Relaxed crystal structures

BaSrZr2O6 (Pmn21), relaxed in r2SCAN:
{"group": "Pmn2_1", "cell": {"a": 8.295, "b": 5.893, "c": 5.89}, "sites": [["Ba", "2a", 0, 0.7544, 0.998], ["Sr", "2a", 0, 0.2714, 0.5073], ["Zr", "4b", 0.7496, 0.7524, 0.4996], ["O", "2a", 0, 0.2459, 0.0681], ["O", "2a", 0, 0.7384, 0.4534], ["O", "4b", 0.7839, 0.0233, 0.7247], ["O", "4b", 0.7229, 0.492, 0.2558]]}

Ba2ThZrO6 (P21/c), relaxed in r2SCAN:
{"group": "P2_1/n", "cell": {"a": 6.193, "b": 6.155, "c": 8.679, "beta": 90.35}, "sites": [["Ba", "4e", 0.9935, 0.5097, 0.2512], ["Th", "2a", 0, 0, 0], ["Zr", "2d", 0, 0, 0.5], ["O", "4e", 0.0717, 0.9933, 0.2616], ["O", "4e", 0.7244, 0.7541, 0.039], ["O", "4e", 0.7507, 0.2728, 0.0391]]}

Ba2Sr2HfZr3O12 (Pm), relaxed in r2SCAN:
{"group": "Pm", "cell": {"a": 11.775, "b": 8.286, "c": 5.879, "beta": 89.97}, "sites": [["Ba", "1a", 0.3726, 0, 0.008], ["Ba", "1a", 0.8741, 0, 0.0078], ["Ba", "1a", 0.1283, 0, 0.5081], ["Ba", "1a", 0.628, 0, 0.5082], ["Sr", "1b", 0.3749, 0.5, 0.9865], ["Sr", "1b", 0.8777, 0.5, 0.9863], ["Sr", "1b", 0.1248, 0.5, 0.488], ["Sr", "1b", 0.6255, 0.5, 0.4867], ["Hf", "2c", 0.126, 0.7455, 0.0014], ["Zr", "2c", 0.626, 0.7452, 0.0012], ["Zr", "2c", 0.3749, 0.7449, 0.5012], ["Zr", "2c", 0.876, 0.7458, 0.5012], ["O", "1b", 0.6602, 0.5, 0.0123], ["O", "1b", 0.3414, 0.5, 0.516], ["O", "1b", 0.8438, 0.5, 0.515], ["O", "1b", 0.1564, 0.5, 0.0095], ["O", "1a", 0.397, 0, 0.5004], ["O", "1a", 0.8985, 0, 0.5005], ["O", "1a", 0.1047, 0, 0.0027], ["O", "1a", 0.6028, 0, 0.0026], ["O", "2c", 0.243, 0.7689, 0.2657], ["O", "2c", 0.7436, 0.7709, 0.2679], ["O", "2c", 0.257, 0.7711, 0.7683], ["O", "2c", 0.7579, 0.7722, 0.767], ["O", "2c", 0.0083, 0.715, 0.7401], ["O", "2c", 0.5076, 0.7126, 0.7381], ["O", "2c", 0.4934, 0.7113, 0.2386], ["O", "2c", 0.9945, 0.7136, 0.2376]]}

Ba2Sr2HfZr3O12 (Pc), relaxed in r2SCAN:
{"group": "Pc", "cell": {"a": 5.879, "b": 8.287, "c": 11.775, "beta": 89.96}, "sites": [["Ba", "2a", 0.008, -0.0001, 0.373], ["Ba", "2a", 0.5083, 0, 0.1278], ["Sr", "2a", 0.9864, 0.5, 0.3759], ["Sr", "2a", 0.4874, 0.5001, 0.1248], ["Hf", "2a", 0.0014, 0.7454, 0.1257], ["Zr", "2a", 0.0013, 0.2547, 0.1257], ["Zr", "2a", 0.5012, 0.7453, 0.3745], ["Zr", "2a", 0.5013, 0.2546, 0.3757], ["O", "2a", 0.5156, 0.4998, 0.3422], ["O", "2a", 0.0109, 0.5008, 0.1579], ["O", "2a", 0.5005, -0.0002, 0.3974], ["O", "2a", 0.0027, 0.9987, 0.1034], ["O", "2a", 0.2662, 0.7697, 0.2425], ["O", "2a", 0.768, 0.7714, 0.2566], ["O", "2a", 0.7399, 0.7139, 0.008], ["O", "2a", 0.2384, 0.7122, 0.493], ["O", "2a", 0.2676, 0.23, 0.2434], ["O", "2a", 0.7676, 0.2282, 0.2577], ["O", "2a", 0.7383, 0.2864, 0.0072], ["O", "2a", 0.2379, 0.2873, 0.4942]]}

Ba2Sr2HfZr3O12 (P21), relaxed in r2SCAN:
{"group": "P2_1", "cell": {"a": 8.302, "b": 8.278, "c": 8.345, "beta": 89.83}, "sites": [["Ba", "2a", -0.0023, 0.25, 1.0023], ["Ba", "2a", 0.0013, 0.25, 0.4983], ["Sr", "2a", 0.4972, 0.2501, 0.4935], ["Sr", "2a", 0.5013, 0.25, 1.0085], ["Hf", "2a", 0.2545, -0.0004, 0.2507], ["Zr", "2a", 0.7454, 0.0005, 0.7493], ["Zr", "2a", 0.2547, 0.0005, 0.7507], ["Zr", "2a", 0.7453, -0.0004, 0.2494], ["O", "2a", 0.2908, 0.2499, 0.7762], ["O", "2a", 0.7765, 0.2499, 0.2708], ["O", "2a", 0.7107, 0.251, 0.7236], ["O", "2a", 0.2242, 0.249, 0.2283], ["O", "2a", 0.4991, 0.0428, 0.2522], ["O", "2a", 0.5, 0.9558, 0.7479], ["O", "2a", 0, 0.0262, 0.7514], ["O", "2a", 0.0012, 0.9737, 0.2488], ["O", "2a", 0.2574, 0.0252, 0.5003], ["O", "2a", 0.7388, 0.0255, -0.0013], ["O", "2a", 0.7424, 0.9741, 0.4987], ["O", "2a", 0.261, 0.9749, 0.0023]]}

Ba2Sr2HfZr3O12 (P21/c), relaxed in r2SCAN:
{"group": "P2_1/c", "cell": {"a": 16.59, "b": 5.871, "c": 5.88, "beta": 90.11}, "sites": [["Ba", "4e", 0.1254, 0.4984, 0.0017], ["Sr", "4e", 0.376, 0.5029, 0.9723], ["Hf", "2a", 0, 0, 0], ["Zr", "2b", 0.5, 0, 0], ["Zr", "4e", 0.254, 0.0029, -0.0051], ["O", "4e", 0.1262, 0.5321, 0.4986], ["O", "4e", 0.377, 0.4315, 0.5164], ["O", "4e", 0.0075, 0.2545, 0.2455], ["O", "4e", 0.2423, 0.2243, 0.2744], ["O", "4e", 0.2686, 0.7739, 0.7246], ["O", "4e", 0.518, 0.2143, 0.286]]}
